Relaxed surfaces of HfCN2Sr2O2Y2 (I4/mmm)

Miller indices refer to the conventional cell with roughly a = 3.5 Å, c = 25.0 Å. A slab's termination, or an adsorbate's site, needn't be the most stable one. Unless it was free, the lattice is the bulk crystal's, which may come from another functional.

A (001) slab with Sr2O2 beyond the crystal's formula (1 C, 1 Hf, 2 N, 4 O, 4 Sr and 2 Y atoms), relaxed in r2SCAN:
14
Lattice="3.4723 0 0 0 3.4723 0 0 0 30.7595" pbc="T T F"
Sr 1.736 1.736 7.767
O 0 0 7.875
Sr 0 0 10.427
O 1.736 1.736 10.489
Y 1.736 1.736 13.005
N 0 0 13.119
Hf 0 0 15.38
C 1.736 1.736 15.38
N 0 0 17.641
Y 1.736 1.736 17.754
Sr 0 0 20.333
O 1.736 1.736 20.271
O 0 0 22.884
Sr 1.736 1.736 22.993

A (001) slab (1 C, 1 Hf, 2 N, 2 O, 2 Sr and 2 Y atoms), relaxed in r2SCAN:
10
Lattice="3.4723 0 0 0 3.4723 0 0 0 25.285" pbc="T T F"
Sr 0 0 7.686
O 1.736 1.736 7.893
Y 1.736 1.736 10.259
N 0 0 10.366
Hf 0 0 12.642
C 1.736 1.736 12.642
N 0 0 14.919
Y 1.736 1.736 15.026
O 1.736 1.736 17.392
Sr 0 0 17.599
